Relaxed structures: R-3c LaAlO3(11-20) on Pnma Na2S5(011)

3 cells of LaAlO3(11-20) on 1 of Na2S5(011), with [2-201] along [100]; the film is strained by +0.2% and −3.3% in the plane and +0.6% along its normal. The learned potential PET-MAD placed the film on the substrate, for up to three pairs of terminations. DFT then relaxed up to 6 Å on each side of the interface, with the rest of the substrate held and the rest of the film rigid, and the same atoms of each slab alone.

The strained slab of R-3c LaAlO3(11-20) alone (42 Al, 42 La and 126 O atoms), relaxed in r2SCAN+rVV10:
210
Lattice="7.5733 0 0 0 15.488 0 0 0 32" pbc="T T F"
O 3.522 1.535 6.862
O 7.264 1.544 6.896
O 3.522 6.698 6.862
O 7.264 6.706 6.896
O 3.522 11.86 6.862
O 7.264 11.869 6.896
O 1.61 3.267 7.726
O 1.61 8.429 7.726
O 1.61 13.592 7.726
La 1.61 0.59 7.784
La 5.389 0.586 7.841
La 5.389 5.748 7.841
La 1.61 5.752 7.784
La 1.61 10.915 7.784
La 5.389 10.911 7.841
O 5.386 3.244 7.889
O 5.386 8.406 7.889
O 5.386 13.569 7.889
Al 3.475 2.972 7.981
Al 7.308 2.985 7.997
Al 3.475 8.135 7.981
Al 7.308 8.148 7.997
Al 3.475 13.297 7.981
Al 7.308 13.31 7.997
O 3.443 4.455 9.133
O 7.34 4.501 9.078
O 3.443 9.617 9.133
O 7.34 9.663 9.078
O 3.443 14.78 9.133
O 7.34 14.826 9.078
O 3.411 1.908 9.408
O 3.411 7.07 9.408
O 3.411 12.233 9.408
O 7.36 1.957 9.463
O 7.36 7.12 9.463
O 7.36 12.282 9.463
O 5.392 0.529 10.484
O 5.392 5.692 10.483
O 5.392 10.854 10.484
Al 3.5 0.53 10.601
Al 7.28 0.52 10.6
La 1.616 3.135 10.636
La 5.38 3.117 10.618
Al 3.5 5.693 10.601
Al 7.28 5.683 10.6
La 1.616 8.298 10.636
La 5.38 8.28 10.618
Al 7.28 10.845 10.6
Al 3.5 10.855 10.601
La 5.38 13.443 10.618
La 1.616 13.461 10.636
O 1.602 0.497 10.723
O 1.602 5.66 10.723
O 1.602 10.823 10.723
O 7.197 4.306 11.858
O 3.582 4.39 11.943
O 7.197 9.469 11.858
O 3.582 9.553 11.943
O 7.197 14.632 11.858
O 3.582 14.716 11.943
O 3.584 1.804 11.98
O 3.584 6.967 11.98
O 3.584 12.129 11.98
O 7.204 1.716 12.068
O 7.204 6.879 12.068
O 7.204 12.042 12.068
O 1.604 3.108 13.181
O 1.604 8.27 13.181
O 1.604 13.433 13.181
La 1.601 0.527 13.305
La 5.388 0.527 13.311
Al 3.497 3.109 13.308
Al 7.284 3.109 13.308
La 1.601 5.689 13.305
La 5.388 5.69 13.311
Al 3.497 8.271 13.308
Al 7.284 8.271 13.308
La 1.601 10.852 13.305
La 5.388 10.853 13.311
Al 3.497 13.434 13.308
Al 7.284 13.434 13.308
O 5.39 3.111 13.434
O 5.39 8.273 13.434
O 5.39 13.436 13.434
O 3.416 1.763 14.595
O 7.37 4.455 14.594
O 3.416 6.925 14.595
O 7.37 9.618 14.594
O 3.416 12.088 14.595
O 7.37 14.781 14.594
O 7.369 1.874 14.714
O 3.412 4.344 14.713
O 7.369 7.037 14.714
O 3.412 9.506 14.713
O 7.369 12.199 14.714
O 3.412 14.669 14.713
O 5.39 0.526 15.873
O 5.39 5.689 15.873
O 5.39 10.852 15.873
Al 3.497 0.527 16
Al 7.284 0.527 16
La 1.602 3.109 16.003
La 5.388 3.108 15.997
Al 3.497 5.69 16
Al 7.284 5.69 16
La 1.602 8.271 16.003
La 5.388 8.271 15.997
Al 3.497 10.853 16
Al 7.284 10.853 16
La 1.602 13.434 16.003
La 5.388 13.433 15.997
O 1.603 0.529 16.126
O 1.603 5.692 16.126
O 1.603 10.855 16.126
O 3.584 1.874 17.286
O 7.203 4.344 17.287
O 3.584 7.037 17.286
O 7.203 9.507 17.287
O 3.584 12.199 17.286
O 7.203 14.669 17.287
O 7.199 1.762 17.405
O 3.582 4.455 17.406
O 7.199 6.925 17.405
O 3.582 9.618 17.406
O 7.199 12.088 17.405
O 3.582 14.781 17.406
O 1.604 3.108 18.565
O 1.604 8.27 18.565
O 1.604 13.433 18.565
La 1.601 0.527 18.689
La 5.388 0.527 18.695
Al 3.497 3.109 18.692
Al 7.284 3.109 18.692
La 1.601 5.689 18.689
La 5.388 5.69 18.695
Al 3.497 8.271 18.692
Al 7.284 8.271 18.692
La 1.601 10.852 18.689
La 5.388 10.853 18.695
Al 3.497 13.434 18.692
Al 7.284 13.434 18.692
O 5.39 3.111 18.818
O 5.39 8.273 18.818
O 5.39 13.436 18.818
O 3.427 1.722 19.929
O 3.427 6.884 19.929
O 3.427 12.047 19.929
O 7.363 1.809 20.015
O 7.366 4.398 20.038
O 7.363 6.972 20.015
O 7.366 9.56 20.038
O 7.363 12.134 20.015
O 7.366 14.723 20.038
O 3.412 4.314 20.123
O 3.412 9.477 20.123
O 3.412 14.639 20.123
O 5.389 0.496 21.275
La 5.401 3.132 21.347
O 5.389 5.658 21.275
La 5.401 8.295 21.347
O 5.389 10.821 21.275
La 5.401 13.458 21.347
Al 3.494 0.52 21.388
Al 7.288 0.528 21.387
La 1.59 3.118 21.369
Al 3.494 5.682 21.388
Al 7.288 5.69 21.387
La 1.59 8.281 21.369
Al 3.494 10.845 21.388
Al 7.288 10.853 21.387
La 1.59 13.444 21.369
O 1.605 0.538 21.486
O 1.605 5.701 21.486
O 1.605 10.864 21.486
O 3.571 1.955 22.528
O 3.571 7.118 22.528
O 3.571 12.281 22.528
O 7.2 1.904 22.583
O 7.2 7.066 22.583
O 7.2 12.229 22.583
O 7.242 4.447 22.837
O 7.242 9.61 22.837
O 7.242 14.773 22.837
O 3.545 4.499 22.899
O 3.545 9.661 22.899
O 3.545 14.824 22.899
Al 3.522 2.991 23.995
Al 7.265 2.978 24.012
Al 7.265 8.14 24.012
Al 3.522 8.154 23.995
Al 3.522 13.317 23.995
Al 7.265 13.303 24.012
La 1.602 0.598 24.132
O 1.599 3.246 24.118
La 1.602 5.76 24.132
O 1.599 8.408 24.118
La 1.602 10.923 24.132
O 1.599 13.571 24.118
La 5.396 0.601 24.162
La 5.396 5.764 24.162
La 5.396 10.927 24.162
O 5.398 3.279 24.266
O 5.398 8.441 24.266
O 5.398 13.604 24.266
O 3.483 1.536 25.095
O 7.303 1.523 25.128
O 3.483 6.699 25.095
O 7.303 6.686 25.128
O 7.303 11.848 25.128
O 3.483 11.861 25.095

The interface (42 Al, 42 La, 32 Na, 126 O and 80 S atoms), relaxed in r2SCAN+rVV10:
322
Lattice="7.5733 0 0 0 15.488 0 0 0 56" pbc="T T F"
S 6.461 11.017 7.131
S 5.112 3.135 7.29
S 4.283 5.028 7.428
S 7.165 12.923 7.38
Na 7.294 7.17 7.966
S 4.23 1.876 8.651
S 7.281 9.832 8.651
S 6.076 13.819 8.858
S 5.203 5.985 9.027
S 1.566 6.329 9.772
Na 4.173 12.025 9.808
S 2.261 14.192 9.821
Na 7.101 4.087 9.991
Na 7.517 0.325 10.161
Na 3.789 8.106 10.244
Na 3.392 4.192 10.304
S 6.038 9.826 10.297
Na 0.378 12.16 10.272
S 5.28 2.033 10.429
S 2.232 10.205 11.268
S 1.503 2.403 11.353
S 0.343 6.545 11.433
S 3.449 14.324 11.476
S 4.847 5.177 12.649
S 3.454 11.145 12.645
S 0.32 3.408 12.711
Na 7.56 9.172 12.747
S 6.503 12.934 12.655
Na 3.783 1.382 12.785
S 1.098 5.319 12.926
S 4.098 7.104 12.902
S 7.259 14.853 12.895
S 2.7 13.05 12.955
S 6.034 0.353 14.221
S 4.098 3.968 14.154
S 5.326 8.097 14.221
S 7.262 11.713 14.154
S 2.247 0.712 15.122
S 1.539 8.456 15.122
Na 7.179 6.203 15.221
Na 4.182 13.947 15.221
Na 0 2.426 15.461
Na 3.787 10.17 15.461
Na 3.392 6.394 15.7
Na 0.395 14.138 15.7
S 5.326 4.141 15.799
S 6.034 11.885 15.799
S 1.539 4.5 16.7
S 2.247 12.245 16.7
S 3.475 0.885 16.767
S 0.311 8.629 16.767
S 0.311 5.508 18.012
S 4.867 7.31 17.996
S 3.475 13.252 18.012
S 6.493 15.054 17.996
Na 3.787 3.49 18.126
Na 0 11.234 18.126
S 7.262 1.472 18.24
S 4.098 9.216 18.24
S 1.08 7.414 18.256
S 2.707 15.158 18.256
S 4.098 6.095 19.485
S 7.262 13.839 19.485
S 6.034 2.48 19.552
S 5.326 10.224 19.552
S 2.247 2.839 20.453
S 1.539 10.583 20.453
Na 4.182 0.586 20.552
Na 7.179 8.33 20.552
Na 0 4.553 20.791
Na 3.787 12.297 20.791
Na 0.395 0.777 21.031
Na 3.392 8.521 21.031
S 5.326 6.268 21.13
S 6.034 14.012 21.13
S 1.539 6.627 22.031
S 2.247 14.371 22.031
S 3.475 3.012 22.098
S 0.311 10.756 22.098
S 0.32 7.645 23.334
S 6.421 1.612 23.394
Na 3.791 5.602 23.442
S 4.932 9.365 23.385
S 3.454 15.377 23.359
Na 7.539 13.44 23.457
S 2.677 1.791 23.587
S 7.099 3.537 23.617
S 1.093 9.551 23.599
S 4.199 11.275 23.643
S 7.184 0.493 24.983
S 5.872 4.477 24.996
S 4.218 8.203 24.953
S 5.456 12.257 24.956
S 1.993 4.639 25.371
S 1.673 12.617 25.469
Na 7.482 6.545 25.868
Na 3.98 2.648 26.029
Na 3.835 14.333 26.045
Na 7.446 10.519 26.118
S 5.57 8.396 26.531
Na 3.595 10.617 26.503
S 5.883 0.627 26.581
Na 0.139 2.789 26.849
S 2.313 5.827 27.011
S 1.339 13.509 27.313
S 1.762 8.953 27.875
S 2.313 1.493 28.099
S 2.373 12.241 28.539
S 1.649 4.756 28.629
Na 4.138 7.125 28.557
S 3.148 3.233 28.777
S 1.003 10.601 28.821
O 4.145 0.73 30.624
O 0.222 2.807 30.569
O 4.079 5.997 30.552
O 4.05 11.055 30.606
O 0.185 13.07 30.64
O 0.207 7.856 30.66
La 2.169 1.742 31.361
O 2.156 14.653 31.544
La 5.942 1.757 31.596
O 2.137 4.388 31.629
La 2.117 6.922 31.612
La 2.127 12.075 31.57
La 5.928 12.073 31.6
O 5.925 4.362 31.663
Al 4.026 4.534 31.72
La 5.951 6.922 31.72
Al 0.265 9.314 31.745
O 2.157 9.448 31.651
O 5.928 9.489 31.678
O 5.939 14.65 31.744
Al 0.263 4.159 31.759
Al 4.023 9.677 31.773
Al 0.271 14.476 31.763
Al 4.031 14.837 31.767
O 3.988 2.937 32.746
O 0.327 0.585 32.753
O 0.273 5.727 32.825
O 4.02 8.106 32.826
O 0.284 10.889 32.788
O 3.986 13.257 32.793
O 3.967 0.32 33.248
O 0.294 3.182 33.231
O 4.007 5.507 33.211
O 0.28 8.341 33.248
O 3.994 10.656 33.247
O 0.332 13.513 33.254
O 5.931 1.749 34.233
Al 0.255 1.763 34.348
O 5.933 6.914 34.299
O 5.935 12.085 34.256
Al 4.039 1.741 34.352
La 2.152 4.317 34.373
La 5.936 4.323 34.388
Al 0.246 6.929 34.393
O 2.145 6.914 34.438
Al 4.044 6.902 34.38
La 2.144 9.501 34.395
La 5.929 9.508 34.392
Al 0.246 12.096 34.375
Al 4.045 12.072 34.37
La 2.148 14.674 34.391
La 5.93 14.663 34.381
O 2.146 1.766 34.487
O 2.145 12.067 34.468
O 0.18 0.404 35.643
O 4.118 3.103 35.642
O 0.191 5.57 35.664
O 4.098 8.259 35.664
O 0.179 10.729 35.654
O 4.106 13.426 35.655
O 4.134 0.532 35.796
O 0.153 2.98 35.787
O 4.117 5.684 35.788
O 0.177 8.142 35.802
O 4.133 10.852 35.795
O 0.164 13.3 35.803
O 2.146 4.336 36.947
O 2.146 9.498 36.947
O 2.146 14.661 36.947
La 2.144 1.754 37.071
La 5.931 1.753 37.078
Al 0.253 4.335 37.075
Al 4.04 4.335 37.075
La 2.144 6.917 37.071
La 5.931 6.916 37.078
Al 0.253 9.497 37.075
Al 4.04 9.497 37.075
La 2.144 12.079 37.071
La 5.931 12.078 37.078
Al 0.253 14.66 37.075
Al 4.04 14.66 37.075
O 5.932 4.333 37.2
O 5.932 9.495 37.2
O 5.932 14.658 37.2
O 3.959 0.518 38.361
O 0.339 2.988 38.36
O 3.959 5.681 38.361
O 0.339 8.151 38.36
O 3.959 10.843 38.361
O 0.339 13.313 38.36
O 0.338 0.406 38.481
O 3.954 3.1 38.48
O 0.338 5.569 38.481
O 3.954 8.262 38.48
O 0.338 10.732 38.481
O 3.954 13.425 38.48
O 5.933 1.754 39.639
O 5.933 6.917 39.639
O 5.933 12.08 39.639
Al 0.253 1.753 39.767
Al 4.04 1.753 39.766
La 2.144 4.335 39.77
La 5.93 4.335 39.763
Al 0.253 6.916 39.767
Al 4.04 6.916 39.766
La 2.144 9.497 39.77
La 5.93 9.498 39.763
Al 0.253 12.079 39.767
Al 4.04 12.079 39.766
La 2.144 14.66 39.77
La 5.93 14.661 39.763
O 2.146 1.751 39.892
O 2.146 6.914 39.892
O 2.146 12.077 39.892
O 4.126 0.407 41.052
O 0.172 3.099 41.053
O 4.126 5.569 41.052
O 0.172 8.262 41.053
O 4.126 10.732 41.052
O 0.172 13.425 41.053
O 0.168 0.518 41.172
O 4.124 2.988 41.173
O 0.168 5.681 41.172
O 4.124 8.15 41.173
O 0.168 10.844 41.172
O 4.124 13.313 41.173
O 2.146 4.336 42.331
O 2.146 9.498 42.331
O 2.146 14.661 42.331
La 2.144 1.754 42.455
La 5.931 1.753 42.462
Al 0.253 4.335 42.459
Al 4.04 4.335 42.459
La 2.144 6.917 42.455
La 5.931 6.916 42.462
Al 0.253 9.497 42.459
Al 4.04 9.497 42.459
La 2.144 12.079 42.455
La 5.931 12.078 42.462
Al 0.253 14.66 42.459
Al 4.04 14.66 42.459
O 5.932 4.333 42.584
O 5.932 9.495 42.584
O 5.932 14.658 42.584
O 0.34 0.528 43.729
O 3.953 2.977 43.729
O 0.34 5.691 43.729
O 3.953 8.14 43.729
O 0.34 10.854 43.729
O 3.953 13.303 43.729
O 3.974 0.407 43.864
O 0.322 3.099 43.864
O 3.974 5.57 43.864
O 0.322 8.261 43.864
O 3.974 10.733 43.864
O 0.322 13.424 43.864
O 5.933 1.753 45.054
La 2.143 4.337 45.136
La 5.93 4.336 45.123
O 5.933 6.916 45.054
La 2.143 9.499 45.136
La 5.93 9.498 45.123
O 5.933 12.078 45.054
La 2.143 14.662 45.136
La 5.93 14.661 45.123
Al 0.258 1.746 45.156
Al 4.034 1.761 45.156
Al 0.258 6.908 45.156
Al 4.034 6.924 45.156
Al 0.258 12.071 45.156
Al 4.034 12.086 45.156
O 2.146 1.753 45.252
O 2.146 6.915 45.252
O 2.146 12.078 45.252
O 0.194 0.328 46.276
O 4.099 3.177 46.276
O 0.194 5.49 46.276
O 4.099 8.339 46.276
O 0.194 10.653 46.276
O 4.099 13.502 46.276
O 4.089 0.563 46.721
O 0.206 2.943 46.723
O 4.089 5.726 46.721
O 0.206 8.105 46.723
O 4.089 10.889 46.721
O 0.206 13.268 46.723
Al 4.056 4.143 47.766
O 2.146 4.337 47.837
Al 0.237 4.526 47.767
Al 4.056 9.306 47.766
O 2.146 9.499 47.837
Al 0.237 9.689 47.767
Al 4.056 14.468 47.766
O 2.146 14.662 47.837
Al 0.237 14.851 47.767
La 2.144 1.755 47.909
La 2.144 6.918 47.909
La 2.144 12.08 47.909
La 5.931 1.755 47.961
O 5.931 4.333 47.965
La 5.931 6.917 47.961
O 5.931 9.496 47.965
La 5.931 12.08 47.961
O 5.931 14.659 47.965
O 0.274 0.784 48.897
O 4.016 2.719 48.896
O 0.274 5.947 48.897
O 4.016 7.882 48.896
O 0.274 11.11 48.897
O 4.016 13.045 48.896

The strained slab of R-3c LaAlO3(11-20) alone (42 Al, 42 La and 126 O atoms), relaxed in r2SCAN+rVV10:
210
Lattice="7.5733 0 0 0 15.488 0 0 0 32" pbc="T T F"
O 4.059 0.78 6.865
O 0.231 2.711 6.864
O 4.058 5.943 6.865
O 0.23 7.873 6.865
O 4.059 11.105 6.865
O 0.23 13.036 6.864
La 2.144 1.745 7.789
La 5.931 1.745 7.838
O 2.145 4.326 7.796
La 2.144 6.907 7.789
La 5.931 6.907 7.838
O 2.144 9.489 7.795
La 2.144 12.07 7.788
La 5.931 12.07 7.838
O 2.144 14.652 7.795
O 5.931 4.326 7.919
O 5.931 9.489 7.92
O 5.931 14.652 7.92
Al 0.268 4.13 7.988
Al 4.021 4.522 7.987
Al 0.268 9.293 7.987
Al 4.021 9.685 7.987
Al 0.268 14.456 7.987
Al 4.021 14.848 7.987
O 0.298 0.554 9.024
O 3.992 2.936 9.023
O 0.298 5.716 9.024
O 3.991 8.098 9.024
O 0.298 10.879 9.024
O 3.991 13.261 9.023
O 3.98 0.317 9.48
O 0.309 3.172 9.48
O 3.981 5.48 9.48
O 0.309 8.335 9.48
O 3.98 10.642 9.48
O 0.31 13.498 9.48
O 5.931 1.745 10.491
O 5.931 6.908 10.491
O 5.931 12.071 10.491
Al 4.045 1.734 10.603
Al 0.244 1.756 10.603
La 2.144 4.326 10.631
La 5.931 4.326 10.615
Al 0.244 6.919 10.603
Al 4.045 6.896 10.603
La 2.144 9.489 10.631
La 5.931 9.489 10.615
Al 0.244 12.081 10.603
Al 4.045 12.059 10.603
La 2.144 14.652 10.631
La 5.931 14.652 10.615
O 2.145 1.744 10.697
O 2.145 6.907 10.697
O 2.145 12.069 10.697
O 0.182 0.397 11.888
O 4.106 3.093 11.887
O 0.182 5.559 11.888
O 4.106 8.256 11.887
O 0.182 10.722 11.888
O 4.106 13.419 11.887
O 4.127 0.521 12.031
O 0.164 2.969 12.031
O 4.128 5.683 12.031
O 0.164 8.132 12.031
O 4.128 10.846 12.031
O 0.163 13.295 12.031
O 2.145 4.327 13.181
O 2.145 9.49 13.181
O 2.145 14.653 13.181
La 2.143 1.746 13.305
La 5.93 1.745 13.312
Al 0.252 4.326 13.309
Al 4.038 4.326 13.309
La 2.143 6.908 13.305
La 5.93 6.908 13.312
Al 0.252 9.489 13.309
Al 4.038 9.489 13.309
La 2.143 12.071 13.305
La 5.93 12.07 13.312
Al 0.252 14.652 13.309
Al 4.038 14.652 13.309
O 5.931 4.324 13.434
O 5.931 9.487 13.434
O 5.931 14.65 13.434
O 3.958 0.51 14.595
O 0.338 2.98 14.594
O 3.958 5.672 14.595
O 0.338 8.142 14.594
O 3.958 10.835 14.595
O 0.338 13.305 14.594
O 0.337 0.398 14.715
O 3.953 3.091 14.714
O 0.337 5.561 14.715
O 3.953 8.254 14.714
O 0.337 10.724 14.715
O 3.953 13.417 14.714
O 5.932 1.746 15.873
O 5.932 6.909 15.873
O 5.932 12.071 15.873
Al 0.252 1.745 16.001
Al 4.038 1.745 16
La 2.143 4.326 16.004
La 5.929 4.327 15.997
Al 0.252 6.908 16.001
Al 4.038 6.908 16
La 2.143 9.489 16.004
La 5.929 9.49 15.997
Al 0.252 12.07 16.001
Al 4.038 12.07 16
La 2.143 14.652 16.004
La 5.929 14.652 15.997
O 2.145 1.743 16.127
O 2.145 6.906 16.127
O 2.145 12.068 16.127
O 4.125 0.398 17.286
O 0.171 3.091 17.287
O 4.125 5.561 17.286
O 0.171 8.254 17.287
O 4.125 10.724 17.286
O 0.171 13.416 17.287
O 0.167 0.51 17.406
O 4.123 2.98 17.407
O 0.167 5.673 17.406
O 4.123 8.142 17.407
O 0.167 10.835 17.406
O 4.123 13.305 17.407
O 2.145 4.327 18.565
O 2.145 9.49 18.565
O 2.145 14.653 18.565
La 2.143 1.746 18.689
La 5.93 1.745 18.696
Al 0.252 4.326 18.692
Al 4.038 4.326 18.693
La 2.143 6.908 18.689
La 5.93 6.908 18.696
Al 0.252 9.489 18.692
Al 4.038 9.489 18.693
La 2.143 12.071 18.689
La 5.93 12.07 18.696
Al 0.252 14.652 18.692
Al 4.038 14.652 18.693
O 5.931 4.324 18.819
O 5.931 9.487 18.819
O 5.931 14.65 18.819
O 0.339 0.52 19.963
O 3.952 2.969 19.963
O 0.339 5.683 19.963
O 3.952 8.132 19.963
O 0.339 10.845 19.963
O 3.952 13.294 19.963
O 3.973 0.399 20.098
O 0.321 3.091 20.098
O 3.973 5.562 20.098
O 0.321 8.253 20.098
O 3.973 10.724 20.098
O 0.321 13.416 20.098
O 5.931 1.745 21.288
O 5.931 6.907 21.288
O 5.931 12.07 21.288
Al 0.257 1.737 21.39
Al 4.033 1.753 21.39
La 2.142 4.328 21.37
La 5.929 4.327 21.357
Al 0.257 6.9 21.39
Al 4.033 6.915 21.39
La 2.142 9.491 21.37
La 5.929 9.49 21.357
Al 0.257 12.063 21.39
Al 4.033 12.078 21.39
La 2.142 14.654 21.37
La 5.929 14.653 21.357
O 2.145 1.744 21.486
O 2.145 6.907 21.486
O 2.145 12.07 21.486
O 0.193 0.319 22.51
O 4.098 3.168 22.51
O 0.193 5.482 22.51
O 4.098 8.331 22.51
O 0.193 10.645 22.51
O 4.098 13.494 22.51
O 4.088 0.555 22.955
O 0.205 2.934 22.957
O 4.088 5.718 22.955
O 0.205 8.097 22.957
O 4.088 10.881 22.955
O 0.205 13.26 22.957
Al 4.055 4.135 24
Al 0.236 4.518 24
Al 4.055 9.297 24
Al 0.236 9.68 24
Al 4.055 14.46 24
Al 0.236 14.843 24
La 2.143 1.747 24.143
O 2.145 4.328 24.07
La 2.143 6.909 24.143
O 2.145 9.491 24.07
La 2.143 12.072 24.143
O 2.145 14.654 24.07
La 5.93 1.746 24.195
O 5.93 4.325 24.199
La 5.93 6.909 24.195
O 5.93 9.488 24.199
La 5.93 12.072 24.195
O 5.93 14.65 24.199
O 0.273 0.776 25.131
O 4.015 2.711 25.13
O 0.273 5.939 25.131
O 4.015 7.874 25.13
O 0.273 11.102 25.131
O 4.015 13.037 25.13
